Relaxed structures: Fm-3m Pd(100) on Fm-3m ScN(100)

5 cells of Pd(100) on 4 of ScN(100), with [031] along [011]; the film is strained by +3.4% and +3.4% in the plane and −5.3% along its normal. The learned potential PET-MAD placed the film on the substrate, for up to three pairs of terminations. DFT then relaxed up to 6 Å on each side of the interface, with the rest of the substrate held and the rest of the film rigid, and the same atoms of each slab alone.

The interface (N40Pd30Sc40), relaxed in r2SCAN+rVV10:
110
Lattice="6.3688 0 0 0 6.3688 0 0 0 44.8" pbc="T T F"
Sc 1.592 1.591 6.682
Sc 4.777 1.591 6.682
N 0 3.183 6.655
N 3.185 3.183 6.655
Sc 1.592 4.775 6.682
Sc 4.777 4.775 6.682
N 0 6.367 6.655
N 3.185 6.367 6.655
N 1.591 1.591 8.839
N 4.775 1.591 8.839
N 1.591 4.775 8.839
N 4.775 4.775 8.839
Sc 0.003 0 8.855
Sc 3.187 0 8.855
Sc 0.003 3.185 8.855
Sc 3.187 3.185 8.855
N 0 0 11.075
N 3.184 0 11.075
Sc 1.592 1.592 11.075
Sc 4.777 1.592 11.075
N 0 3.184 11.075
N 3.184 3.184 11.075
Sc 1.592 4.777 11.075
Sc 4.777 4.777 11.075
Sc 0 0 13.326
Sc 3.184 0 13.326
N 1.592 1.592 13.326
N 4.777 1.592 13.326
Sc 0 3.184 13.326
Sc 3.184 3.184 13.326
N 1.592 4.777 13.326
N 4.777 4.777 13.326
N 0 0 15.578
N 3.184 0 15.578
Sc 1.592 1.592 15.578
Sc 4.777 1.592 15.578
N 0 3.184 15.578
N 3.184 3.184 15.578
Sc 1.592 4.777 15.578
Sc 4.777 4.777 15.578
Sc 0 0 17.83
Sc 3.184 0 17.83
N 1.592 1.592 17.83
N 4.777 1.592 17.83
Sc 0 3.184 17.83
Sc 3.184 3.184 17.83
N 1.592 4.777 17.83
N 4.777 4.777 17.83
N 0 0 20.081
N 3.184 0 20.081
Sc 1.592 1.592 20.081
Sc 4.777 1.592 20.081
N 0 3.184 20.081
N 3.184 3.184 20.081
Sc 1.592 4.777 20.081
Sc 4.777 4.777 20.081
Sc 0 0 22.323
Sc 3.184 0 22.318
N 1.594 1.592 22.317
N 4.777 1.591 22.317
Sc 0 3.184 22.32
Sc 3.184 3.184 22.323
N 1.592 4.778 22.317
N 4.775 4.777 22.317
N 0 3.184 24.544
N 0 0 24.562
N 3.184 0 24.561
Sc 1.598 1.594 24.554
Sc 4.779 1.587 24.554
N 3.184 3.184 24.562
Sc 1.59 4.782 24.554
Sc 4.771 4.774 24.554
N 1.609 1.61 26.725
N 4.795 1.575 26.725
Sc 0 3.184 26.734
N 1.575 4.793 26.725
N 4.76 4.758 26.725
Sc 0 0 26.799
Sc 3.184 0 26.782
Sc 3.184 3.184 26.799
Pd 5.205 1.596 28.812
Pd 1.589 2.02 28.812
Pd 4.78 4.348 28.812
Pd 1.164 4.773 28.812
Pd 3.185 6.368 29.435
Pd 0 3.184 30.803
Pd 1.17 0.615 30.994
Pd 3.801 2.013 30.994
Pd 2.569 4.353 30.994
Pd 5.199 5.752 30.994
Pd 5.719 1.307 32.807
Pd 1.876 2.534 32.807
Pd 4.493 3.833 32.807
Pd 0.65 5.059 32.807
Pd 3.185 6.368 32.772
Pd 1.274 0.636 34.625
Pd 3.822 1.91 34.625
Pd 0.001 3.183 34.625
Pd 2.548 4.457 34.625
Pd 5.096 5.731 34.625
Pd 3.185 0 36.449
Pd 5.732 1.273 36.449
Pd 1.911 2.547 36.449
Pd 4.459 3.821 36.449
Pd 0.637 5.095 36.449
Pd 1.274 0.637 38.265
Pd 3.821 1.911 38.265
Pd 0 3.184 38.265
Pd 2.547 4.458 38.265
Pd 5.095 5.732 38.265

The strained slab of Fm-3m Pd(100) alone (Pd30), relaxed in r2SCAN+rVV10:
30
Lattice="6.3688 0 0 0 6.3688 0 0 0 22.4" pbc="T T F"
Pd 5.734 1.267 6.666
Pd 1.913 2.539 6.666
Pd 4.46 3.814 6.666
Pd 0.64 5.089 6.666
Pd 3.187 6.361 6.666
Pd 1.276 0.629 8.484
Pd 3.823 1.903 8.485
Pd 0.003 3.177 8.484
Pd 2.549 4.45 8.484
Pd 5.097 5.724 8.484
Pd 5.734 1.266 10.298
Pd 1.913 2.539 10.298
Pd 4.46 3.813 10.298
Pd 0.639 5.087 10.298
Pd 3.187 6.36 10.299
Pd 1.276 0.628 12.115
Pd 3.823 1.902 12.115
Pd 0.002 3.176 12.115
Pd 2.55 4.449 12.115
Pd 5.097 5.723 12.115
Pd 5.734 1.266 13.939
Pd 1.913 2.539 13.939
Pd 4.46 3.813 13.939
Pd 0.639 5.087 13.939
Pd 3.187 6.361 13.939
Pd 1.275 0.629 15.754
Pd 3.823 1.903 15.754
Pd 0.002 3.177 15.754
Pd 2.549 4.451 15.754
Pd 5.097 5.724 15.754
